Relaxed structures: I-43d Y2C3(110) on Fm-3m Cu(110)

2 cells of Y2C3(110) on 11 of Cu(110), with [001] along [3-3-2]; the film is strained by +1.8% and +1.8% in the plane and −1.3% along its normal. The learned potential PET-MAD placed the film on the substrate, for up to three pairs of terminations. DFT then relaxed up to 6 Å on each side of the interface, with the rest of the substrate held and the rest of the film rigid, and the same atoms of each slab alone.

The interface (48 C, 110 Cu and 32 Y atoms), relaxed in r2SCAN+rVV10:
190
Lattice="-7.5718 -3.5694 0 5.0479 -10.7081 0 0 0 38.4" pbc="T T F"
Cu -1.258 -12.495 7.466
Cu -3.782 -8.925 7.466
Cu -1.258 -8.925 7.466
Cu 1.266 -8.925 7.466
Cu 3.789 -8.925 7.466
Cu -6.306 -5.356 7.466
Cu -3.782 -5.356 7.466
Cu -1.258 -5.356 7.466
Cu 1.266 -5.356 7.466
Cu -3.782 -1.787 7.466
Cu -1.258 -1.787 7.466
Cu -2.52 -10.71 8.602
Cu 0.004 -10.71 8.602
Cu 2.528 -10.71 8.602
Cu -5.044 -7.141 8.602
Cu -2.52 -7.141 8.602
Cu 0.004 -7.141 8.602
Cu 2.528 -7.141 8.602
Cu -7.568 -3.571 8.602
Cu -5.044 -3.571 8.602
Cu -2.52 -3.571 8.602
Cu 0.004 -3.571 8.602
Cu -1.257 -12.493 9.899
Cu -3.781 -8.923 9.899
Cu -1.257 -8.923 9.899
Cu 1.267 -8.923 9.899
Cu 3.791 -8.923 9.899
Cu -6.305 -5.354 9.899
Cu -3.781 -5.354 9.899
Cu -1.257 -5.354 9.899
Cu 1.267 -5.354 9.899
Cu -3.781 -1.784 9.899
Cu -1.257 -1.784 9.899
Cu -2.523 -10.708 11.134
Cu 0.001 -10.708 11.134
Cu 2.525 -10.708 11.134
Cu -5.046 -7.139 11.134
Cu -2.523 -7.139 11.134
Cu 0.001 -7.139 11.134
Cu 2.525 -7.139 11.134
Cu -7.57 -3.57 11.134
Cu -5.046 -3.57 11.134
Cu -2.523 -3.57 11.134
Cu 0.001 -3.57 11.134
Cu -1.262 -12.493 12.372
Cu -3.786 -8.924 12.372
Cu -1.262 -8.924 12.372
Cu 1.262 -8.924 12.372
Cu 3.786 -8.924 12.372
Cu -6.31 -5.354 12.372
Cu -3.786 -5.354 12.372
Cu -1.262 -5.354 12.372
Cu 1.262 -5.354 12.372
Cu -3.786 -1.785 12.372
Cu -1.262 -1.785 12.372
Cu -2.526 -10.698 13.633
Cu 2.53 -10.723 13.59
Cu -5.052 -7.127 13.646
Cu -2.515 -7.127 13.649
Cu 0.005 -7.128 13.64
Cu 2.531 -7.124 13.597
Cu -5.055 -3.583 13.646
Cu -2.525 -3.583 13.629
Cu 0 -0.015 13.644
Cu -0.003 -10.711 13.652
Cu -0.004 -3.569 13.656
Cu -1.264 -12.495 14.923
Cu -3.777 -8.863 14.91
Cu -1.257 -8.906 14.902
Cu 1.263 -8.923 14.859
Cu 3.802 -8.923 14.872
Cu -6.324 -5.358 14.922
Cu -3.788 -5.371 14.917
Cu -1.243 -5.36 14.928
Cu 1.265 -5.339 14.884
Cu -3.798 -1.812 14.875
Cu -1.253 -1.829 14.936
Cu 2.518 -10.734 15.995
Cu 2.562 -7.13 16.015
Cu -2.52 -10.645 16.11
Cu -2.511 -3.62 16.124
Cu -0.002 -10.705 16.178
Cu 5.027 -10.699 16.158
Cu 0.013 -7.183 16.162
Cu -5.093 -7.105 16.201
Cu -2.504 -7.115 16.203
Cu -5.051 -3.574 16.164
Cu 0.023 -3.602 16.258
Cu 1.291 -8.967 17.369
Cu 3.825 -8.908 17.386
Cu 1.239 -5.46 17.359
Cu -3.778 -1.84 17.377
Cu -1.272 -12.403 17.469
Cu -1.222 -8.885 17.476
Cu -3.802 -8.712 17.514
Cu -3.831 -5.444 17.501
Cu -1.2 -5.417 17.492
Cu -6.339 -5.231 17.461
Cu -1.193 -1.919 17.522
Cu 2.628 -10.81 18.319
Cu 2.562 -7.156 18.368
Cu -2.59 -10.567 18.535
Cu -2.498 -3.71 18.539
Cu -5.761 -7.184 18.643
Cu -2.534 -14.151 18.683
Cu 0.07 -10.711 18.715
Cu -5.135 -3.432 18.704
Cu 0.21 -7.189 18.816
Cu -2.267 -7.114 18.842
Cu -0.206 -1.962 19.82
Y -4.424 -9.061 20.378
Y 2.361 -9.129 20.366
Y -4.155 -5.526 20.374
Y -3.324 -1.903 20.406
Y -0.623 -4.823 20.587
C 0.167 -10.593 20.704
C 1.628 -3.688 20.667
Y -1.886 -12.012 20.784
C -2.045 -6.789 21.253
C 0.948 -2.655 21.264
C 0.076 -9.474 21.391
C 4.363 -10.585 21.73
C 3.089 -10.925 21.816
C -3.105 -7.387 21.769
C 3.205 -7.459 21.897
C -3.35 -3.902 21.92
Y 0.603 -7.365 22.514
Y -5.821 -3.758 22.581
C 3.047 -6.576 22.906
C -3.301 -2.969 22.88
Y -0.921 -2.181 23.019
Y -5.351 -7.545 23.106
Y 0.955 -11.085 23.173
Y -2.184 -9.309 23.15
C -0.229 -4.877 23.218
C -1.446 -11.948 23.288
Y -2.617 -5.597 23.638
Y 3.737 -9.139 23.726
C -1.02 -12.727 24.322
C 0.268 -5.561 24.256
C -0.038 -9.131 24.42
C 1.24 -8.713 24.481
C -6.333 -5.686 24.485
C -5.104 -5.157 24.455
C 3.066 -11.438 24.822
C -3.281 -7.854 24.823
Y 2.45 -6.461 25.391
Y -3.867 -2.899 25.403
C -2.95 -8.791 25.735
C -1.688 -1.653 25.735
Y -1.455 -10.974 25.953
Y -0.855 -7.404 25.968
Y -7.165 -3.835 25.968
Y -0.193 -3.835 25.953
C 3.984 -8.692 26.226
C -2.326 -5.123 26.226
Y 1.732 -9.993 26.551
Y -4.578 -6.424 26.551
C 3.346 -8.02 27.174
C -2.964 -4.45 27.174
C 0.586 -12.397 27.481
C 1.847 -5.258 27.481
C -0.738 -12.739 27.62
C 0.524 -5.6 27.62
C -0.315 -9.113 27.699
C -6.625 -5.543 27.699
Y -3.348 -9.089 28.124
Y -2.086 -1.95 28.124
C -0.867 -8.549 28.79
C 0.395 -1.41 28.79
Y -2.785 -12.882 28.878
C 2.378 -10.216 28.877
Y 1.612 -7.509 28.91
C -3.931 -6.646 28.877
Y -1.523 -5.743 28.878
Y -4.697 -3.939 28.91
Y 0.023 -10.995 29.402
Y 1.284 -3.857 29.402
C -3.657 -10.718 30.011
C 2.83 -10.743 29.973
C -3.479 -7.174 29.973
C -2.395 -3.579 30.011
C -2.384 -10.683 30.116
C -1.122 -3.544 30.116
C -0.598 -12.994 30.661
C 0.664 -5.855 30.661
Y -1.785 -8.428 30.951
Y -0.523 -1.289 30.951
C -0.081 -6.788 31.064
C -6.39 -3.219 31.064

The interface (48 C, 110 Cu and 32 Y atoms), relaxed in r2SCAN+rVV10:
190
Lattice="-7.5718 -3.5694 0 5.0479 -10.7081 0 0 0 36" pbc="T T F"
Cu -1.258 -12.495 6.553
Cu -3.782 -8.925 6.553
Cu -1.258 -8.925 6.553
Cu 1.266 -8.925 6.553
Cu 3.789 -8.925 6.553
Cu -6.306 -5.356 6.553
Cu -3.782 -5.356 6.553
Cu -1.258 -5.356 6.553
Cu 1.266 -5.356 6.553
Cu -3.782 -1.787 6.553
Cu -1.258 -1.787 6.553
Cu -2.52 -10.71 7.689
Cu 0.004 -10.71 7.689
Cu 2.528 -10.71 7.689
Cu -5.044 -7.141 7.689
Cu -2.52 -7.141 7.689
Cu 0.004 -7.141 7.689
Cu 2.528 -7.141 7.689
Cu -7.568 -3.571 7.689
Cu -5.044 -3.571 7.689
Cu -2.52 -3.571 7.689
Cu 0.004 -3.571 7.689
Cu -1.257 -12.493 8.986
Cu -3.781 -8.923 8.986
Cu -1.257 -8.923 8.986
Cu 1.267 -8.923 8.986
Cu 3.791 -8.923 8.986
Cu -6.305 -5.354 8.986
Cu -3.781 -5.354 8.986
Cu -1.257 -5.354 8.986
Cu 1.267 -5.354 8.986
Cu -3.781 -1.784 8.986
Cu -1.257 -1.784 8.986
Cu -2.523 -10.708 10.221
Cu 0.001 -10.708 10.221
Cu 2.525 -10.708 10.221
Cu -5.046 -7.139 10.221
Cu -2.523 -7.139 10.221
Cu 0.001 -7.139 10.221
Cu 2.525 -7.139 10.221
Cu -7.57 -3.57 10.221
Cu -5.046 -3.57 10.221
Cu -2.523 -3.57 10.221
Cu 0.001 -3.57 10.221
Cu -1.262 -12.493 11.459
Cu -3.786 -8.924 11.459
Cu -1.262 -8.924 11.459
Cu 1.262 -8.924 11.459
Cu 3.786 -8.924 11.459
Cu -6.31 -5.354 11.459
Cu -3.786 -5.354 11.459
Cu -1.262 -5.354 11.459
Cu 1.262 -5.354 11.459
Cu -3.786 -1.785 11.459
Cu -1.262 -1.785 11.459
Cu -2.522 -10.711 12.706
Cu 0 -10.716 12.72
Cu 2.524 -10.715 12.73
Cu -5.053 -7.135 12.742
Cu -2.531 -7.144 12.726
Cu 0.014 -7.14 12.709
Cu 2.524 -7.131 12.726
Cu -7.552 -3.57 12.735
Cu -2.528 -3.561 12.696
Cu -0.003 -3.552 12.718
Cu -5.038 -3.568 12.756
Cu -1.25 -8.906 13.918
Cu 3.788 -8.931 13.918
Cu -1.27 -5.364 13.91
Cu -1.25 -12.502 14.026
Cu 1.259 -12.471 13.986
Cu -3.793 -8.917 13.981
Cu 1.28 -8.939 13.972
Cu -3.789 -5.377 13.988
Cu -6.292 -5.345 14
Cu 1.25 -5.332 13.988
Cu -1.243 -1.751 13.978
Cu -2.542 -3.532 15.128
Cu -2.492 -10.664 15.17
Cu 0.017 -10.686 15.229
Cu -0.002 -7.124 15.195
Cu 2.477 -7.091 15.222
Cu 0.006 -3.58 15.217
Cu -2.495 -14.253 15.318
Cu 2.574 -10.707 15.328
Cu -5.056 -7.192 15.329
Cu -2.562 -7.186 15.296
Cu -5.046 -3.555 15.345
Cu 3.792 -8.784 16.297
Cu -1.365 -5.354 16.301
Cu -1.185 -8.944 16.364
Cu 1.199 -12.35 16.484
Cu -3.822 -8.973 16.544
Cu 1.315 -8.917 16.468
Cu -6.299 -5.417 16.507
Cu -3.854 -5.377 16.47
Cu -1.17 -1.796 16.465
Cu -1.254 -12.503 16.572
Cu 1.231 -5.362 16.555
Cu -2.68 -3.399 17.509
Cu -2.424 -10.664 17.729
Cu -0.183 -7.174 17.654
Cu 2.44 -7.174 17.809
Cu -0.281 -3.774 17.77
Cu 0.266 -10.458 18.027
Cu -5.314 -7.17 18.135
Cu -5.083 -3.759 18.082
Cu 2.598 -11.749 18.326
Cu -2.352 -8.35 18.294
C -1.064 -11.903 18.518
Cu 0.223 -1.557 18.639
C 0.071 -5.527 18.846
Y 4.122 -9.396 18.873
Y -2.383 -5.675 18.939
C 1.401 -5.391 18.891
C -0.888 -12.983 19.269
C 0.969 -9.286 19.504
C 1.857 -8.325 19.635
C -5.543 -5.73 19.655
C -4.593 -4.827 19.915
C -1.286 -0.908 19.911
C -2.578 -7.824 20.079
Y -4.365 -9.85 20.374
Y -3.32 -2.809 20.48
Y -0.942 -10.824 20.837
Y -0.172 -7.291 20.942
Y 0.381 -3.686 20.915
Y -6.569 -3.773 21.126
C -1.213 -1.423 21.135
C -3.115 -12.129 21.221
C -2.314 -8.531 21.167
C -1.837 -4.988 21.292
Y 2.349 -10.005 21.704
Y -3.938 -6.452 21.752
C 0.939 -11.96 22.231
C -3.452 -11.364 22.251
C 1.205 -5.672 22.343
C 2.3 -4.924 22.286
C -2.208 -4.182 22.28
C -0.117 -12.747 22.421
C 0.322 -8.967 22.733
C -6.325 -5.658 22.744
Y -2.581 -9.075 23.436
Y -1.348 -1.938 23.412
C -6.491 -4.767 23.723
C -0.194 -8.319 23.761
Y -2.264 -12.788 23.92
Y 2.157 -7.422 23.919
Y -0.994 -5.66 23.904
Y -4.179 -3.858 23.955
C 2.901 -10.151 24.201
C -3.409 -6.581 24.201
Y 0.461 -10.886 24.521
Y 1.723 -3.747 24.521
C 3.497 -10.856 25.177
C -1.924 -10.508 25.245
C -2.813 -7.287 25.177
C -0.662 -3.369 25.245
C -3.173 -10.976 25.407
C -1.911 -3.837 25.407
C -0.152 -13.134 25.636
C 1.11 -5.996 25.636
Y -0.698 -8.173 26.219
Y -7.008 -4.604 26.219
Y -4.144 -9.059 26.702
C 1.366 -6.83 26.679
C -4.944 -3.261 26.679
Y -2.882 -1.92 26.702
Y 3.009 -9.117 26.798
Y -3.301 -5.547 26.798
C 0.84 -10.361 27.141
C -5.47 -6.792 27.141
Y -1.387 -11.695 27.334
Y -0.125 -4.556 27.334
C 0.035 -9.705 28.067
C -6.275 -6.135 28.067
C -2.475 -13.925 28.485
C -1.213 -6.786 28.485
C -3.425 -10.65 28.596
C -2.163 -3.511 28.596
C 3.799 -10.543 28.688
C -2.51 -6.974 28.688
Y 1.219 -7.261 28.926
Y -5.091 -3.692 28.926
C -4.056 -9.655 29.181
C -2.794 -2.516 29.181
Y 1.584 -10.961 29.465
Y -1.635 -9.077 29.526
Y -4.725 -7.391 29.465
Y -0.373 -1.938 29.526

The strained slab of I-43d Y2C3(110) alone (48 C and 32 Y atoms), relaxed in r2SCAN+rVV10:
80
Lattice="-7.5718 -3.5694 0 5.0479 -10.7081 0 0 0 24" pbc="T T F"
C -1.339 -12.661 6.643
C -0.077 -5.522 6.643
Y 3.876 -9.299 6.802
Y -2.434 -5.729 6.802
C -0.143 -12.639 7.045
C 1.119 -5.5 7.045
C 1.76 -8.313 7.54
C -4.55 -4.744 7.54
C 0.941 -9.293 7.628
C -5.369 -5.724 7.628
C -2.532 -7.748 7.933
C -1.27 -0.609 7.933
Y -4.468 -9.851 8.284
Y -3.206 -2.713 8.284
C -2.207 -8.832 8.552
C -0.945 -1.693 8.552
Y -0.805 -10.885 8.707
Y 0.457 -3.746 8.707
Y -0.148 -7.246 8.825
Y -6.458 -3.676 8.825
C -3.183 -12.033 8.952
C -1.921 -4.895 8.952
Y 2.347 -9.918 9.66
Y -3.963 -6.349 9.66
C 0.013 -12.816 10.111
C -3.411 -11.321 10.072
C 1.274 -5.677 10.111
C -2.149 -4.183 10.072
C 1.099 -12.003 10.157
C -5.211 -8.433 10.157
C 0.278 -8.954 10.66
C -6.032 -5.384 10.66
Y -2.576 -9.046 11.203
Y -1.314 -1.907 11.203
C -0.348 -8.013 11.358
C -6.658 -4.443 11.358
Y -2.269 -12.752 11.714
Y 2.152 -7.345 11.711
Y -1.007 -5.613 11.714
Y -4.158 -3.776 11.711
C 2.933 -10.106 12.021
C -3.377 -6.537 12.021
Y 0.493 -10.841 12.341
Y -5.817 -7.272 12.341
C 3.529 -10.812 12.997
C -2.781 -7.242 12.997
C -1.892 -10.463 13.065
C -0.63 -3.324 13.065
C -3.141 -10.931 13.227
C -1.879 -3.793 13.227
C -0.12 -13.09 13.455
C 1.142 -5.951 13.455
Y -0.666 -8.128 14.039
Y -6.976 -4.559 14.039
Y -4.112 -9.014 14.522
C 1.398 -6.785 14.498
C -4.912 -3.216 14.498
Y -2.85 -1.875 14.522
Y 3.041 -9.072 14.618
Y -3.269 -5.503 14.618
C 0.872 -10.316 14.961
C -5.438 -6.747 14.961
Y -1.355 -11.65 15.154
Y -0.093 -4.511 15.154
C 0.067 -9.66 15.887
C -6.243 -6.09 15.887
C -2.443 -13.88 16.305
C -1.181 -6.742 16.305
C -3.393 -10.605 16.416
C -2.131 -3.467 16.416
C 3.831 -10.499 16.508
C -2.479 -6.929 16.508
Y 1.25 -7.216 16.746
Y -5.059 -3.647 16.746
C -4.024 -9.61 17.001
C -2.762 -2.472 17.001
Y 1.616 -10.916 17.285
Y -1.603 -9.032 17.346
Y -4.694 -7.347 17.285
Y -0.341 -1.893 17.346

The interface (48 C, 110 Cu and 32 Y atoms), relaxed in r2SCAN+rVV10:
190
Lattice="-7.5718 -3.5694 0 5.0479 -10.7081 0 0 0 38.4" pbc="T T F"
Cu -1.258 -12.495 7.337
Cu -3.782 -8.925 7.337
Cu -1.258 -8.925 7.337
Cu 1.266 -8.925 7.337
Cu 3.789 -8.925 7.337
Cu -6.306 -5.356 7.337
Cu -3.782 -5.356 7.337
Cu -1.258 -5.356 7.337
Cu 1.266 -5.356 7.337
Cu -3.782 -1.787 7.337
Cu -1.258 -1.787 7.337
Cu -2.52 -10.71 8.473
Cu 0.004 -10.71 8.473
Cu 2.528 -10.71 8.473
Cu -5.044 -7.141 8.473
Cu -2.52 -7.141 8.473
Cu 0.004 -7.141 8.473
Cu 2.528 -7.141 8.473
Cu -7.568 -3.571 8.473
Cu -5.044 -3.571 8.473
Cu -2.52 -3.571 8.473
Cu 0.004 -3.571 8.473
Cu -1.257 -12.493 9.77
Cu -3.781 -8.923 9.77
Cu -1.257 -8.923 9.77
Cu 1.267 -8.923 9.77
Cu 3.791 -8.923 9.77
Cu -6.305 -5.354 9.77
Cu -3.781 -5.354 9.77
Cu -1.257 -5.354 9.77
Cu 1.267 -5.354 9.77
Cu -3.781 -1.784 9.77
Cu -1.257 -1.784 9.77
Cu -2.523 -10.708 11.005
Cu 0.001 -10.708 11.005
Cu 2.525 -10.708 11.005
Cu -5.046 -7.139 11.005
Cu -2.523 -7.139 11.005
Cu 0.001 -7.139 11.005
Cu 2.525 -7.139 11.005
Cu -7.57 -3.57 11.005
Cu -5.046 -3.57 11.005
Cu -2.523 -3.57 11.005
Cu 0.001 -3.57 11.005
Cu -1.262 -12.493 12.243
Cu -3.786 -8.924 12.243
Cu -1.262 -8.924 12.243
Cu 1.262 -8.924 12.243
Cu 3.786 -8.924 12.243
Cu -6.31 -5.354 12.243
Cu -3.786 -5.354 12.243
Cu -1.262 -5.354 12.243
Cu 1.262 -5.354 12.243
Cu -3.786 -1.785 12.243
Cu -1.262 -1.785 12.243
Cu -2.528 -10.703 13.495
Cu 0.005 -10.7 13.511
Cu 2.532 -10.701 13.526
Cu -5.043 -7.132 13.528
Cu -2.528 -7.134 13.507
Cu 0.004 -7.145 13.485
Cu 2.523 -7.147 13.521
Cu -5.043 -3.583 13.513
Cu -2.528 -3.576 13.508
Cu -0.006 -3.564 13.506
Cu -0.002 -0.004 13.481
Cu -1.256 -12.482 14.732
Cu 1.268 -12.488 14.741
Cu -1.264 -8.925 14.745
Cu 1.27 -5.343 14.734
Cu -3.796 -8.922 14.773
Cu 1.27 -8.929 14.791
Cu 3.79 -8.906 14.792
Cu -6.309 -5.366 14.758
Cu -3.791 -5.36 14.817
Cu -1.268 -5.353 14.757
Cu -1.274 -1.802 14.792
Cu -0.002 -7.129 15.94
Cu -0.004 -0.005 15.922
Cu -2.529 -10.681 15.985
Cu 0.028 -10.712 16.031
Cu -2.534 -7.144 16.015
Cu -5.051 -3.562 16.015
Cu -2.539 -3.595 16.015
Cu 0.003 -3.587 16.016
Cu 2.557 -10.682 16.055
Cu -5.034 -7.118 16.076
Cu 2.509 -7.15 16.058
Cu -1.338 -12.449 17.203
Cu -1.202 -8.929 17.238
Cu 1.292 -5.364 17.194
Cu -3.706 -1.8 17.194
Cu -3.806 -8.914 17.287
Cu -6.278 -5.362 17.283
Cu -1.37 -5.346 17.282
Cu 1.258 -8.937 17.422
Cu 3.745 -8.831 17.372
Cu -1.192 -1.828 17.35
Cu -3.827 -5.363 17.492
Cu -2.55 -14.191 18.299
Cu 0.004 -6.979 18.331
Cu 0.047 -11.019 18.512
Cu 2.573 -10.766 18.527
Cu -2.541 -10.515 18.481
Cu -2.516 -7.248 18.508
Cu -0.008 -3.757 18.502
Cu -2.524 -3.452 18.546
Cu -5.067 -3.404 18.473
Cu -5.074 -7.311 18.662
Cu 2.53 -7.103 18.674
Y -0.517 -8.931 20.081
Y -6.713 -5.287 20.084
C 1.142 -4.208 20.235
C -0.024 -11.401 20.432
Y -2.619 -12.387 20.524
Y -1.447 -5.279 20.521
C 1.181 -5.263 20.998
C -0.084 -12.499 21.114
C 2.452 -8.096 21.363
C -3.855 -4.537 21.492
C 1.516 -8.959 21.583
C -1.725 -7.344 21.639
C -4.778 -5.428 21.649
C 4.585 -10.884 21.677
Y -3.818 -9.582 22.039
Y -2.585 -2.475 22.097
C -1.584 -8.383 22.448
C -0.343 -1.283 22.365
Y -0.113 -10.489 22.846
Y 0.551 -6.865 22.813
Y 1.159 -3.342 22.845
C -2.417 -11.659 22.948
Y -5.757 -3.337 22.894
C -1.125 -4.566 22.972
Y 3.111 -9.598 23.418
Y -3.109 -6.109 23.399
C 0.807 -12.502 24.03
C -2.636 -10.873 23.994
C -4.414 -8.114 24.036
C 2.075 -5.35 24.036
C -1.361 -3.741 23.989
C 1.893 -11.684 24.054
C 0.905 -8.653 24.543
C -5.67 -5.217 24.559
Y -1.916 -8.706 25.114
Y -0.691 -1.576 25.115
C 0.396 -7.779 25.421
C -5.912 -4.229 25.433
Y -1.578 -12.404 25.638
Y -0.316 -5.265 25.638
Y 2.819 -7.073 25.653
Y -3.49 -3.504 25.653
C 3.618 -9.623 25.893
C -2.691 -6.054 25.893
Y 1.226 -10.526 26.214
Y -5.084 -6.957 26.214
C 3.827 -10.545 26.831
C -2.483 -6.975 26.831
C -1.3 -9.923 27.169
C -0.038 -2.784 27.169
C 0.577 -12.643 27.259
C -2.401 -10.726 27.289
C 1.839 -5.504 27.259
C -1.139 -3.587 27.289
Y -0.094 -7.889 27.911
Y -6.404 -4.32 27.911
C 1.969 -6.382 28.282
C -4.34 -2.813 28.282
Y -3.378 -8.699 28.441
Y -2.116 -1.56 28.441
Y 3.699 -8.661 28.507
Y -2.611 -5.092 28.507
Y -0.614 -11.354 29.013
C 1.64 -10.266 29.039
C -4.67 -6.697 29.039
Y 0.648 -4.215 29.013
C 1.372 -9.129 29.737
C -4.938 -5.559 29.737
C -1.892 -13.267 29.806
C -0.63 -6.128 29.806
C 4.73 -10.541 30.05
C -1.58 -6.972 30.05
C -3.408 -10.572 30.375
C -2.146 -3.433 30.375
Y 1.662 -6.992 30.531
Y -4.648 -3.422 30.531
C -3.547 -9.454 30.978
C -2.285 -2.316 30.978
Y 2.66 -10.654 31.193
Y -3.65 -7.084 31.193

The strained slab of I-43d Y2C3(110) alone (48 C and 32 Y atoms), relaxed in r2SCAN+rVV10:
80
Lattice="-7.5718 -3.5694 0 5.0479 -10.7081 0 0 0 25.6" pbc="T T F"
Y -0.506 -9.027 7.218
Y 0.755 -1.889 7.218
C -0.253 -11.35 7.609
C 1.009 -4.211 7.609
Y -2.652 -12.406 7.879
Y -1.39 -5.267 7.879
C -0.152 -12.506 8.161
C 1.109 -5.367 8.162
C 1.576 -8.777 8.321
C -4.734 -5.207 8.32
C 2.601 -8.054 8.618
C -3.709 -4.484 8.618
C -1.685 -7.404 8.672
C -0.423 -0.266 8.672
Y -3.704 -9.665 9.413
C -1.493 -8.544 9.403
Y -2.442 -2.526 9.413
C -0.231 -1.404 9.404
Y -0.178 -10.567 10.034
Y 0.552 -7.002 9.957
Y -5.758 -3.432 9.957
Y 1.083 -3.429 10.034
C -2.37 -11.842 10.231
C -1.108 -4.704 10.231
Y 3.154 -9.729 10.52
Y -3.157 -6.159 10.52
C 0.789 -12.569 11.219
C 1.886 -11.768 11.187
C -2.533 -10.928 11.216
C -4.424 -8.199 11.187
C 2.051 -5.43 11.218
C -1.271 -3.789 11.216
C 0.821 -8.82 11.642
C -5.485 -5.25 11.642
Y -1.881 -8.79 12.284
Y -0.619 -1.651 12.284
C 0.499 -7.999 12.651
C -5.811 -4.43 12.651
Y -1.549 -12.492 12.79
Y 2.848 -7.162 12.804
Y -0.287 -5.353 12.79
Y -3.462 -3.592 12.804
C 3.647 -9.711 13.044
C -2.663 -6.142 13.044
Y 1.255 -10.614 13.365
Y -5.055 -7.045 13.365
C 3.856 -10.633 13.982
C -2.454 -7.064 13.982
C -1.271 -10.012 14.32
C -0.01 -2.873 14.32
C 0.606 -12.731 14.41
C -2.373 -10.814 14.44
C 1.868 -5.593 14.41
C -1.111 -3.675 14.44
Y -0.066 -7.978 15.062
Y -6.375 -4.408 15.062
C 1.998 -6.471 15.433
C -4.312 -2.901 15.433
Y -3.35 -8.787 15.592
Y -2.088 -1.649 15.592
Y 3.727 -8.75 15.658
Y -2.583 -5.18 15.658
Y -0.585 -11.442 16.164
C 1.668 -10.354 16.191
C -4.642 -6.785 16.191
Y 0.676 -4.303 16.164
C 1.4 -9.217 16.888
C -4.91 -5.648 16.888
C -1.863 -13.355 16.957
C -0.601 -6.217 16.957
C 4.759 -10.63 17.201
C -1.551 -7.061 17.201
C -3.379 -10.66 17.526
C -2.117 -3.522 17.526
Y 1.691 -7.08 17.682
Y -4.619 -3.51 17.682
C -3.519 -9.543 18.129
C -2.257 -2.404 18.129
Y 2.688 -10.742 18.344
Y -3.621 -7.173 18.344
